Relaxed structures from a DFT study of the reaction N-AlMe(OiPr)* + NH2 → N-Al(OiPr)(CH2)* + NH3 (hydrogen abstraction by a radical; following N-H* + AlMe2(OiPr) → N-AlMe(OiPr)* + CH4; the grafted Al is bonded to one N and one NH2 of the surface) on AlN(10-10), with one NH2 on each top Al and one H on each top N

They can include metastable forms, forms that only their symmetry keeps from distorting, and reference structures, such as a clean host or a free molecule. Many lattices were held, and may come from another functional. Learned potentials proposed many of the starting structures, and made any amorphous part.

A slab (49 Al, 4 C, 47 H, 61 N and 1 O atoms, net moment 1 μB), relaxed in r2SCAN+rVV10 with the first 72 atoms held:
162
Lattice="10.556 0 0 -4.6852 8.7729 0 0 0 30" pbc="T T F"
H 1.182 0.505 6
H 3.92 1.971 6
H 6.657 3.428 6
H -1.161 4.895 6
H 1.577 6.352 6
H 4.315 7.818 6
H 2.739 0.37 6.476
H 5.476 1.83 6.475
H 8.215 3.294 6.476
H 0.396 4.754 6.476
H 3.135 6.218 6.476
H 5.872 7.679 6.476
N 1.778 0.233 6.77
N 4.515 1.695 6.77
N 7.253 3.156 6.77
N -0.566 4.62 6.77
N 2.173 6.081 6.771
N 4.91 7.544 6.77
H 8.093 1.277 7.665
H 0.274 2.738 7.665
H 3.012 4.201 7.665
H 5.75 5.662 7.665
H -2.068 7.125 7.665
H 0.67 8.586 7.665
Al 1.391 0.721 8.49
Al 4.128 2.183 8.49
Al 6.866 3.645 8.49
Al -0.952 5.107 8.49
Al 1.786 6.569 8.49
Al 4.524 8.031 8.49
N 8.298 0.921 8.608
N 0.48 2.384 8.607
N 3.218 3.846 8.607
N 5.956 5.308 8.607
N -1.863 6.77 8.607
N 0.875 8.232 8.607
N 3.023 0.95 9.423
N 5.761 2.412 9.423
N -2.057 3.875 9.423
N 0.681 5.337 9.423
N 3.418 6.799 9.423
N -4.4 8.261 9.423
Al 6.633 0.752 9.457
Al 9.371 2.214 9.457
Al 1.553 3.676 9.457
Al 4.29 5.138 9.457
Al 7.028 6.6 9.457
Al -0.79 8.062 9.457
Al 0.003 0.001 11.213
N 6.924 0.212 11.232
Al 2.741 1.463 11.213
N -0.894 1.674 11.232
Al 5.479 2.925 11.213
N 1.844 3.136 11.232
Al -2.339 4.387 11.213
N 4.581 4.598 11.232
Al 0.398 5.849 11.213
N -3.237 6.06 11.232
Al 3.136 7.311 11.213
N -0.499 7.522 11.232
Al 5.278 0.001 12.131
N 1.648 0.214 12.116
Al 8.016 1.463 12.131
N 4.386 1.676 12.116
Al 0.198 2.925 12.131
N 7.124 3.138 12.116
Al 2.936 4.387 12.131
N -0.694 4.6 12.116
Al 5.673 5.849 12.131
N 2.043 6.062 12.116
Al -2.145 7.311 12.131
N 4.781 7.524 12.116
Al 1.378 0.736 13.908
N 8.293 0.945 13.92
Al 4.108 2.193 13.91
N 0.477 2.406 13.916
Al 6.841 3.654 13.908
N 3.214 3.866 13.918
Al -0.975 5.118 13.905
N 5.952 5.329 13.914
Al 1.765 6.579 13.9
N -1.866 6.794 13.921
Al 4.505 8.045 13.902
N 0.869 8.254 13.919
Al 6.643 0.736 14.816
N 3.02 0.948 14.824
Al -1.169 2.2 14.815
N 5.749 2.406 14.814
Al 1.568 3.649 14.815
N 8.485 3.868 14.802
Al 4.312 5.114 14.812
N 0.675 5.327 14.795
Al -3.515 6.58 14.815
N 3.414 6.788 14.789
Al -0.775 8.046 14.823
N -4.4 8.257 14.793
Al -0.002 0.034 16.56
N 6.916 0.223 16.601
Al 2.776 1.481 16.621
N -0.874 1.688 16.601
Al 5.454 2.911 16.609
N 1.854 3.124 16.606
Al 8.191 4.409 16.581
N 4.594 4.59 16.602
Al 0.383 5.877 16.567
N 7.299 6.061 16.604
Al 3.113 7.342 16.555
N -0.502 7.536 16.615
N 1.662 0.187 17.434
N 7.137 3.111 17.43
N -0.687 4.584 17.395
N 2.061 6.031 17.398
N 4.78 7.534 17.378
Al 8.043 1.437 17.515
Al 0.21 2.936 17.529
Al 2.948 4.378 17.474
Al 5.65 5.866 17.525
Al -2.132 7.265 17.532
Al 0.602 8.772 17.547
N 4.393 1.679 17.564
H -0.914 5 18.317
H 1.833 6.432 18.324
H 4.543 7.892 18.318
H 1.497 0.448 18.408
H 6.955 3.319 18.421
N 8.405 0.863 19.221
N -1.897 6.591 19.201
N 1.015 8.184 19.219
N 0.462 2.704 19.325
N 3.23 3.843 19.254
N 5.649 5.603 19.321
Al 4.221 2.177 19.402
H 9.282 1.238 19.573
H -2.721 6.18 19.628
H 1.954 8.31 19.58
H 2.307 3.737 19.686
H 3.763 4.588 19.712
H 0.953 1.98 19.83
H 5.877 4.738 19.799
H 7.698 1.084 19.912
H -1.247 6.862 19.924
H -0.151 3.179 19.976
H 5.644 6.378 19.971
H 0.42 7.873 19.973
O 5.767 2.721 20.063
H 2.617 0.209 20.237
C 3.188 1.043 20.661
H 8.271 2.969 20.761
H 3.925 0.574 21.331
H 2.51 1.628 21.298
H 7.463 4.435 21.332
C 6.224 2.661 21.4
C 7.575 3.36 21.506
H 6.355 1.599 21.686
H 5.088 4.352 22.114
N -0.439 7.218 22.071
H 4.262 2.799 22.335
C 5.233 3.297 22.37
H -1.397 7.26 22.438
H 8.01 3.221 22.501
H 0.122 7.64 22.821
H 5.608 3.244 23.397

A slab (49 Al, 4 C, 47 H, 61 N and 1 O atoms, net moment 1 μB), relaxed in r2SCAN+rVV10 with the first 72 atoms held:
162
Lattice="10.556 0 0 -4.6852 8.7729 0 0 0 30" pbc="T T F"
H 1.182 0.505 6
H 3.92 1.971 6
H 6.657 3.428 6
H -1.161 4.895 6
H 1.577 6.352 6
H 4.315 7.818 6
H 2.739 0.37 6.476
H 5.476 1.83 6.475
H 8.215 3.294 6.476
H 0.396 4.754 6.476
H 3.135 6.218 6.476
H 5.872 7.679 6.476
N 1.778 0.233 6.77
N 4.515 1.695 6.77
N 7.253 3.156 6.77
N -0.566 4.62 6.77
N 2.173 6.081 6.771
N 4.91 7.544 6.77
H 8.093 1.277 7.665
H 0.274 2.738 7.665
H 3.012 4.201 7.665
H 5.75 5.662 7.665
H -2.068 7.125 7.665
H 0.67 8.586 7.665
Al 1.391 0.721 8.49
Al 4.128 2.183 8.49
Al 6.866 3.645 8.49
Al -0.952 5.107 8.49
Al 1.786 6.569 8.49
Al 4.524 8.031 8.49
N 8.298 0.921 8.608
N 0.48 2.384 8.607
N 3.218 3.846 8.607
N 5.956 5.308 8.607
N -1.863 6.77 8.607
N 0.875 8.232 8.607
N 3.023 0.95 9.423
N 5.761 2.412 9.423
N -2.057 3.875 9.423
N 0.681 5.337 9.423
N 3.418 6.799 9.423
N -4.4 8.261 9.423
Al 6.633 0.752 9.457
Al 9.371 2.214 9.457
Al 1.553 3.676 9.457
Al 4.29 5.138 9.457
Al 7.028 6.6 9.457
Al -0.79 8.062 9.457
Al 0.003 0.001 11.213
N 6.924 0.212 11.232
Al 2.741 1.463 11.213
N -0.894 1.674 11.232
Al 5.479 2.925 11.213
N 1.844 3.136 11.232
Al -2.339 4.387 11.213
N 4.581 4.598 11.232
Al 0.398 5.849 11.213
N -3.237 6.06 11.232
Al 3.136 7.311 11.213
N -0.499 7.522 11.232
Al 5.278 0.001 12.131
N 1.648 0.214 12.116
Al 8.016 1.463 12.131
N 4.386 1.676 12.116
Al 0.198 2.925 12.131
N 7.124 3.138 12.116
Al 2.936 4.387 12.131
N -0.694 4.6 12.116
Al 5.673 5.849 12.131
N 2.043 6.062 12.116
Al -2.145 7.311 12.131
N 4.781 7.524 12.116
Al 1.376 0.735 13.908
N 8.294 0.944 13.92
Al 4.107 2.192 13.91
N 0.476 2.405 13.915
Al 6.841 3.654 13.907
N 3.214 3.865 13.919
Al -0.975 5.117 13.905
N 5.952 5.33 13.915
Al 1.765 6.58 13.9
N -1.867 6.793 13.921
Al 4.505 8.045 13.903
N 0.869 8.253 13.919
Al 6.643 0.736 14.815
N 3.019 0.946 14.821
Al -1.169 2.198 14.816
N 5.749 2.406 14.812
Al 1.568 3.648 14.815
N 8.485 3.866 14.801
Al 4.311 5.114 14.813
N 0.676 5.327 14.795
Al 7.04 6.58 14.817
N 3.413 6.789 14.793
Al -0.777 8.045 14.822
N -4.401 8.257 14.798
Al -0.001 0.031 16.568
N 6.917 0.223 16.6
Al 2.772 1.478 16.618
N -0.875 1.686 16.603
Al 5.451 2.912 16.606
N 1.851 3.122 16.605
Al 8.189 4.408 16.578
N 4.591 4.59 16.603
Al 0.381 5.876 16.565
N 7.298 6.06 16.607
Al 3.114 7.342 16.56
N -0.503 7.534 16.615
N 1.665 0.182 17.439
N 7.134 3.111 17.429
N -0.69 4.583 17.388
N 2.059 6.031 17.403
N 4.78 7.529 17.388
Al 5.285 0.002 17.536
Al 8.043 1.438 17.516
Al 0.207 2.937 17.53
Al 2.945 4.374 17.474
Al 5.651 5.86 17.529
Al -2.131 7.262 17.539
N 4.39 1.679 17.55
H -0.915 4.998 18.311
H 1.839 6.426 18.331
H 4.544 7.887 18.328
H 1.515 0.455 18.415
H 6.957 3.329 18.418
N 8.401 0.872 19.225
N -1.897 6.571 19.205
N 0.98 8.233 19.228
N 0.451 2.716 19.324
N 3.24 3.843 19.254
N 5.66 5.573 19.324
Al 4.193 2.149 19.387
H 9.285 1.24 19.571
H -2.714 6.121 19.607
H 1.912 8.353 19.607
H 2.322 3.761 19.7
H 3.798 4.581 19.697
H 1.003 2.025 19.818
H 5.878 4.702 19.796
H 7.701 1.106 19.919
H 0.394 7.804 19.93
H -0.166 3.17 19.986
H 5.711 6.345 19.977
H -1.256 6.811 19.95
O 5.715 2.677 20.103
H 2.665 0.025 20.299
C 2.986 1.052 20.482
H 8.201 3.079 20.72
H 2.517 1.442 21.393
C 6.22 2.543 21.413
C 7.519 3.335 21.535
H 7.316 4.41 21.482
H 6.439 1.474 21.608
H -0.467 8.312 21.947
N -0.215 7.329 22.035
H 4.963 4.068 22.275
H 4.299 2.429 22.42
H 0.715 7.294 22.438
C 5.218 3.018 22.459
H 8.018 3.128 22.487
H -0.848 6.919 22.714
H 5.636 2.938 23.467

A slab (49 Al, 4 C, 44 H, 60 N and 1 O atoms, net moment 1 μB), relaxed in r2SCAN+rVV10 with the first 72 atoms held:
158
Lattice="10.556 0 0 -4.6852 8.7729 0 0 0 30" pbc="T T F"
H 1.182 0.505 6
H 3.92 1.971 6
H 6.657 3.428 6
H -1.161 4.895 6
H 1.577 6.352 6
H 4.315 7.818 6
H 2.739 0.37 6.476
H 5.476 1.83 6.475
H 8.215 3.294 6.476
H 0.396 4.754 6.476
H 3.135 6.218 6.476
H 5.872 7.679 6.476
N 1.778 0.233 6.77
N 4.515 1.695 6.77
N 7.253 3.156 6.77
N -0.566 4.62 6.77
N 2.173 6.081 6.771
N 4.91 7.544 6.77
H 8.093 1.277 7.665
H 0.274 2.738 7.665
H 3.012 4.201 7.665
H 5.75 5.662 7.665
H -2.068 7.125 7.665
H 0.67 8.586 7.665
Al 1.391 0.721 8.49
Al 4.128 2.183 8.49
Al 6.866 3.645 8.49
Al -0.952 5.107 8.49
Al 1.786 6.569 8.49
Al 4.524 8.031 8.49
N 8.298 0.921 8.608
N 0.48 2.384 8.607
N 3.218 3.846 8.607
N 5.956 5.308 8.607
N -1.863 6.77 8.607
N 0.875 8.232 8.607
N 3.023 0.95 9.423
N 5.761 2.412 9.423
N -2.057 3.875 9.423
N 0.681 5.337 9.423
N 3.418 6.799 9.423
N -4.4 8.261 9.423
Al 6.633 0.752 9.457
Al 9.371 2.214 9.457
Al 1.553 3.676 9.457
Al 4.29 5.138 9.457
Al 7.028 6.6 9.457
Al -0.79 8.062 9.457
Al 0.003 0.001 11.213
N 6.924 0.212 11.232
Al 2.741 1.463 11.213
N -0.894 1.674 11.232
Al 5.479 2.925 11.213
N 1.844 3.136 11.232
Al -2.339 4.387 11.213
N 4.581 4.598 11.232
Al 0.398 5.849 11.213
N -3.237 6.06 11.232
Al 3.136 7.311 11.213
N -0.499 7.522 11.232
Al 5.278 0.001 12.131
N 1.648 0.214 12.116
Al 8.016 1.463 12.131
N 4.386 1.676 12.116
Al 0.198 2.925 12.131
N 7.124 3.138 12.116
Al 2.936 4.387 12.131
N -0.694 4.6 12.116
Al 5.673 5.849 12.131
N 2.043 6.062 12.116
Al -2.145 7.311 12.131
N 4.781 7.524 12.116
Al 1.376 0.736 13.908
N 8.292 0.944 13.921
Al 4.107 2.193 13.91
N 0.476 2.405 13.916
Al 6.841 3.654 13.907
N 3.214 3.866 13.919
Al -0.975 5.117 13.905
N 5.951 5.329 13.914
Al 1.764 6.58 13.9
N -1.866 6.793 13.92
Al 4.504 8.045 13.903
N 0.869 8.254 13.918
Al 6.642 0.735 14.817
N 3.018 0.948 14.822
Al -1.169 2.198 14.817
N 5.748 2.406 14.814
Al 1.568 3.648 14.816
N 8.484 3.866 14.8
Al 4.311 5.115 14.813
N 0.676 5.327 14.794
Al 7.041 6.58 14.813
N 3.412 6.788 14.793
Al -0.776 8.047 14.82
N -4.401 8.257 14.796
Al -0.002 0.032 16.567
N 6.914 0.22 16.604
Al 2.772 1.477 16.62
N -0.875 1.686 16.603
Al 5.453 2.913 16.607
N 1.854 3.123 16.607
Al 8.189 4.406 16.578
N 4.591 4.593 16.605
Al 0.379 5.878 16.564
N 7.3 6.06 16.6
Al 3.114 7.342 16.559
N -0.501 7.537 16.609
N 1.663 0.179 17.439
N 7.136 3.11 17.43
N -0.688 4.58 17.385
N 2.054 6.038 17.406
N 4.78 7.53 17.384
Al 5.282 0.004 17.545
Al 8.042 1.436 17.52
Al 0.21 2.935 17.532
Al 2.942 4.383 17.471
Al 5.657 5.865 17.526
Al -2.13 7.26 17.527
N 4.389 1.684 17.559
H -0.916 4.992 18.308
H 1.819 6.405 18.342
H 4.544 7.885 18.325
H 1.512 0.452 18.415
H 6.955 3.32 18.421
N 8.397 0.859 19.224
N -1.818 6.597 19.191
N 0.966 8.161 19.235
N 0.468 2.705 19.324
N 3.242 3.88 19.258
N 5.678 5.599 19.323
Al 4.192 2.199 19.384
H 9.288 1.198 19.579
H 1.91 8.32 19.575
H 2.332 3.809 19.719
H 3.815 4.619 19.683
H 1.06 2.04 19.81
H 5.944 4.74 19.79
H -2.576 6.245 19.761
H -1.012 6.821 19.757
H 7.698 1.092 19.92
H -0.174 3.111 19.993
H 5.743 6.377 19.967
H 0.338 8.308 20.017
O 5.744 2.674 20.068
H 2.744 0.016 20.288
C 3.059 1.042 20.492
H 8.217 2.929 20.83
C 6.153 2.655 21.426
H 7.417 4.414 21.37
H 2.665 1.369 21.46
C 7.51 3.338 21.555
H 6.258 1.603 21.751
H 5.011 4.384 22.034
H 4.163 2.844 22.284
C 5.136 3.338 22.334
H 7.921 3.204 22.56
H 5.472 3.32 23.375
